Relaxed point defects in LaCu3Ni4O12 (Im-3)

Each is one defect in a periodic cell, named by the atoms that it adds and removes. Nearby atoms may have rearranged, and its site needn't be the most stable one. Unless it was free, the lattice is the bulk crystal's, which may come from another functional.

One O vacancy (Cu12La4Ni16O47, net moment 18 μB), relaxed in r2SCAN:
79
Lattice="7.2187 7.2187 0 0 -7.2187 7.2187 7.2187 0 -7.2187" pbc="T T T"
O 10.918 2.389 -5.858
O 10.844 4.892 -5.86
Ni 9.14 1.809 -5.443
Ni 12.653 5.439 -5.41
O 7.219 -1.086 -5.025
O 8.57 3.535 -4.879
O 13.1 3.616 -4.859
O 4.976 1.289 -3.656
O 9.462 1.289 -3.656
Cu 7.219 -3.617 -3.586
Cu 3.644 -0.021 -3.609
Cu 10.794 -0.021 -3.609
O 12.047 1.365 -3.624
Cu 7.219 3.59 -3.603
La 10.834 3.614 -3.605
O 12.113 5.834 -3.587
O 9.576 5.858 -3.602
Cu 7.219 -0.01 -3.517
O 8.585 3.625 -2.347
O 13.072 3.601 -2.326
O 7.219 -1.321 -2.153
O 7.219 1.305 -2.231
Ni 5.422 -1.835 -1.774
Ni 9.015 -1.835 -1.774
Ni 5.424 1.81 -1.787
Ni 9.013 1.81 -1.787
Ni 12.618 1.793 -1.803
Ni 9.031 5.412 -1.812
O 10.809 2.34 -1.358
O 10.834 4.87 -1.365
O 2.268 -0.02 -1.279
O 4.984 -0.026 -1.259
O 9.453 -0.026 -1.259
O 12.169 -0.02 -1.279
O 5.963 -5.015 0.044
O 8.474 -5.015 0.044
Cu 7.219 -3.635 0.041
O 5.947 -2.281 0.02
O 8.491 -2.281 0.02
Cu 3.622 -0.009 -0.008
La 7.219 -0.017 0.017
Cu 10.816 -0.009 -0.008
O 5.966 2.25 0.026
O 8.472 2.25 0.026
Cu 3.653 3.623 -0.006
Cu 7.219 3.613 0.01
Cu 10.784 3.623 -0.006
O 5.951 4.969 -0.012
O 8.486 4.969 -0.012
O 2.246 0.03 1.237
O 12.191 0.03 1.237
O 4.968 0.016 1.271
O 9.47 0.016 1.271
O 3.52 -4.829 1.361
O 3.593 -2.327 1.358
Ni 5.297 -5.41 1.776
Ni 1.784 -1.78 1.808
Ni 5.407 -1.818 1.813
Ni 9.031 -1.818 1.813
Ni 5.436 1.807 1.815
Ni 9.001 1.807 1.815
O 5.867 -3.684 2.339
O 7.219 -1.295 2.268
O 7.219 1.247 2.256
O 1.337 -3.603 2.359
O 2.391 -5.853 3.595
La 3.603 -3.605 3.614
O 2.324 -1.384 3.632
O 4.862 -1.361 3.616
Cu 7.219 -0.012 3.611
O 1.366 -3.618 4.892
O 5.852 -3.594 4.871
O 7.219 -1.265 4.971
O 7.219 1.268 4.952
Ni 1.819 -5.426 5.415
Ni 5.406 -1.806 5.407
O 3.629 -4.879 5.861
O 3.603 -2.349 5.854
La 7.219 -0.022 7.147
